Relaxed crystal structures

Hf4AlN2 (Cmcm), relaxed in r2SCAN+rVV10:
{"group": "Cmcm", "cell": {"a": 3.302, "b": 11.1, "c": 11.456}, "sites": [["Hf", "4a", 0, 0, 0], ["Hf", "4c", 0, 0.4164, 0.25], ["Hf", "8f", 0, 0.2633, 0.6057], ["Al", "4c", 0, 0.1072, 0.25], ["N", "8f", 0, 0.3668, 0.0607]]}

Hf3N4 (C2/m), relaxed in r2SCAN+rVV10:
{"group": "C2/m", "cell": {"a": 10.547, "b": 3.194, "c": 5.62, "beta": 105.49}, "sites": [["Hf", "2d", 0, 0.5, 0.5], ["Hf", "4i", 0.2731, 0, 0.7739], ["N", "4i", 0.1201, 0, 0.3896], ["N", "4i", 0.3457, 0, 0.1597]]}

Al2Hf3N6 (R-3m), relaxed in r2SCAN+rVV10:
{"group": "R-3m", "cell": {"a": 3.348, "c": 37.965}, "sites": [["Hf", "3a", 0, 0, 0], ["Hf", "6c", 0, 0, 0.2593], ["Al", "6c", 0, 0, 0.1403], ["N", "6c", 0, 0, 0.3634], ["N", "6c", 0, 0, 0.0883], ["N", "6c", 0, 0, 0.194]]}

Hf3N4 (R-3m), relaxed in r2SCAN+rVV10:
{"group": "R-3m", "cell": {"a": 3.389, "c": 25.129}, "sites": [["Hf", "3a", 0, 0, 0], ["Hf", "6c", 0, 0, 0.222], ["N", "6c", 0, 0, 0.3782], ["N", "6c", 0, 0, 0.1322]]}

Hf7N8 (R-3m), relaxed in r2SCAN+rVV10:
{"group": "R-3m", "cell": {"a": 3.263, "c": 57.442}, "sites": [["Hf", "3a", 0, 0, 0], ["Hf", "6c", 0, 0, 0.3789], ["Hf", "6c", 0, 0, 0.091], ["Hf", "6c", 0, 0, 0.1927], ["N", "6c", 0, 0, 0.3122], ["N", "6c", 0, 0, 0.2635], ["N", "6c", 0, 0, 0.4448], ["N", "6c", 0, 0, 0.1514]]}

Hf11N12 (R-3m), relaxed in r2SCAN+rVV10:
{"group": "R-3m", "cell": {"a": 3.226, "c": 89.578}, "sites": [["Hf", "3a", 0, 0, 0], ["Hf", "6c", 0, 0, 0.304], ["Hf", "6c", 0, 0, 0.0587], ["Hf", "6c", 0, 0, 0.4215], ["Hf", "6c", 0, 0, 0.1175], ["Hf", "6c", 0, 0, 0.1839], ["N", "6c", 0, 0, 0.3471], ["N", "6c", 0, 0, 0.3783], ["N", "6c", 0, 0, 0.2609], ["N", "6c", 0, 0, 0.2297], ["N", "6c", 0, 0, 0.464], ["N", "6c", 0, 0, 0.1566]]}

Hf15N16 (R-3m), relaxed in r2SCAN+rVV10:
{"group": "R-3m", "cell": {"a": 3.208, "c": 121.786}, "sites": [["Hf", "3a", 0, 0, 0], ["Hf", "6c", 0, 0, 0.355], ["Hf", "6c", 0, 0, 0.0434], ["Hf", "6c", 0, 0, 0.2683], ["Hf", "6c", 0, 0, 0.0867], ["Hf", "6c", 0, 0, 0.4418], ["Hf", "6c", 0, 0, 0.1301], ["Hf", "6c", 0, 0, 0.1797], ["N", "6c", 0, 0, 0.3231], ["N", "6c", 0, 0, 0.3002], ["N", "6c", 0, 0, 0.3869], ["N", "6c", 0, 0, 0.4099], ["N", "6c", 0, 0, 0.2365], ["N", "6c", 0, 0, 0.2134], ["N", "6c", 0, 0, 0.4732], ["N", "6c", 0, 0, 0.1591]]}

Hf15N16 (R-3m), relaxed in r2SCAN+rVV10:
{"group": "R-3m", "cell": {"a": 3.188, "c": 125.867}, "sites": [["Hf", "3a", 0, 0, 0], ["Hf", "6c", 0, 0, 0.3123], ["Hf", "6c", 0, 0, 0.0421], ["Hf", "6c", 0, 0, 0.3966], ["Hf", "6c", 0, 0, 0.0843], ["Hf", "6c", 0, 0, 0.228], ["Hf", "6c", 0, 0, 0.1264], ["Hf", "6c", 0, 0, 0.4824], ["N", "6c", 0, 0, 0.3433], ["N", "6c", 0, 0, 0.3656], ["N", "6c", 0, 0, 0.2813], ["N", "6c", 0, 0, 0.259], ["N", "6c", 0, 0, 0.4275], ["N", "6c", 0, 0, 0.4498], ["N", "6c", 0, 0, 0.1974], ["N", "6c", 0, 0, 0.1553]]}

Hf15N16 (Im-3m), relaxed in r2SCAN+rVV10:
{"group": "Im-3m", "cell": {"a": 9.002}, "sites": [["Hf", "6b", 0, 0.5, 0.5], ["Hf", "24h", 0, 0.2458, 0.2458], ["N", "12e", 0.2558, 0, 0], ["N", "12d", 0.25, 0, 0.5], ["N", "8c", 0.25, 0.25, 0.25]]}

Hf15N16 (P-3m1), relaxed in r2SCAN+rVV10:
{"group": "P-3m1", "cell": {"a": 6.318, "c": 10.588}, "sites": [["Hf", "3e", 0.5, 0, 0], ["Hf", "1b", 0, 0, 0.5], ["Hf", "3f", 0.5, 0, 0.5], ["Hf", "6i", 0.1623, 0.8377, 0.2452], ["Hf", "2d", "1/3", "2/3", 0.7472], ["N", "6i", 0.826, 0.174, 0.1243], ["N", "2d", "1/3", "2/3", 0.1186], ["N", "6i", 0.8333, 0.1667, 0.3817], ["N", "2d", "1/3", "2/3", 0.3798]]}
